Relaxed structures: Pm-3m KMgF3(110) on Pm-3m SrTiO3(110)

1 cell of KMgF3(110) on 1 of SrTiO3(110), with [001] along [001]; the film is strained by −1.2% and −1.2% in the plane and +1.0% along its normal. The learned potential PET-MAD placed the film on the substrate, for up to three pairs of terminations. DFT then relaxed up to 6 Å on each side of the interface, with the rest of the substrate held and the rest of the film rigid, and the same atoms of each slab alone.

The interface (21 F, 7 K, 7 Mg, 21 O, 7 Sr and 7 Ti atoms), relaxed in r2SCAN+rVV10:
70
Lattice="3.902 0 0 0 5.5182 0 0 0 51.84" pbc="T T F"
O 1.954 4.438 6.615
O 0.002 2.602 7.52
Ti 1.952 3.034 7.643
Sr 0.001 0.075 7.697
O 1.952 1.203 8.934
O 1.95 3.964 9.194
Ti 1.953 0.065 10.421
O 0 5.502 10.428
Sr 0.001 2.793 10.467
O 1.951 1.38 11.813
O 1.951 4.139 11.813
Sr 0 0 13.193
O 0 2.759 13.193
Ti 1.951 2.759 13.193
O 1.951 1.38 14.573
O 1.951 4.139 14.573
O 0 0 15.952
Ti 1.951 0 15.952
Sr 0 2.759 15.952
O 1.951 1.38 17.332
O 1.951 4.139 17.332
Sr 0 0 18.711
O 0 2.759 18.711
Ti 1.951 2.759 18.711
O 1.952 1.375 20.114
O 1.952 4.127 20.067
Ti 1.946 0.034 21.467
Sr 3.901 2.773 21.458
O 0.001 5.476 21.466
O 1.952 4.022 22.775
O 1.951 1.234 22.916
Sr 0.001 0.034 24.225
O 3.901 2.651 24.19
Ti 1.955 2.878 24.209
O 1.95 4.152 25.5
F 1.95 1.334 25.655
F 0 5.514 27.006
K 0 2.73 27.054
Mg 1.951 5.423 27.051
F 1.951 1.299 28.469
F 1.951 4.072 28.475
F 0 2.689 29.883
Mg 1.952 2.682 29.88
K 0 5.451 29.884
F 1.952 1.305 31.296
F 1.952 4.064 31.296
K 0.001 2.685 32.709
F 0.001 5.444 32.709
Mg 1.952 5.444 32.709
F 1.952 1.306 34.119
F 1.952 4.065 34.119
F 0.001 2.685 35.529
Mg 1.952 2.685 35.529
K 0.001 5.444 35.529
F 1.952 1.306 36.939
F 1.952 4.065 36.939
K 0.001 2.685 38.349
F 0.001 5.444 38.349
Mg 1.952 5.444 38.349
F 1.952 1.306 39.759
F 1.952 4.065 39.759
K 0.001 5.415 41.148
F 0.002 2.695 41.176
Mg 1.954 2.678 41.188
F 1.951 1.211 42.478
F 1.951 3.954 42.718
Mg 1.952 5.497 43.938
F 0.001 5.209 44.065
K 0 2.559 44.2
F 1.95 1.325 45.23

The strained slab of Pm-3m KMgF3(110) alone (21 F, 7 K and 7 Mg atoms), relaxed in r2SCAN+rVV10:
35
Lattice="3.902 0 0 0 5.5182 0 0 0 33.6" pbc="T T F"
F 1.952 1.346 7.118
K 0 2.569 8.122
F 0.001 5.22 8.267
Mg 1.952 5.502 8.387
F 1.952 3.946 9.592
F 1.952 1.194 9.868
F 0.001 2.692 11.146
Mg 1.952 2.68 11.135
K 0.001 5.419 11.174
F 1.953 4.092 12.527
F 1.953 1.336 12.597
K 0.003 2.688 13.978
F 0.003 5.448 13.978
Mg 1.954 5.448 13.978
F 1.954 1.309 15.388
F 1.954 4.068 15.388
F 0.003 2.688 16.798
Mg 1.954 2.688 16.798
K 0.003 5.448 16.798
F 1.954 1.309 18.208
F 1.954 4.068 18.208
K 0.003 2.688 19.618
F 0.003 5.448 19.618
Mg 1.954 5.448 19.618
F 1.954 1.309 21.027
F 1.954 4.068 21.027
F 0.004 2.698 22.445
K 0.003 5.418 22.417
Mg 1.955 2.681 22.456
F 1.952 1.214 23.747
F 1.953 3.957 23.987
Mg 1.954 5.5 25.206
F 0.003 5.212 25.333
K 0.001 2.562 25.469
F 1.952 1.328 26.498
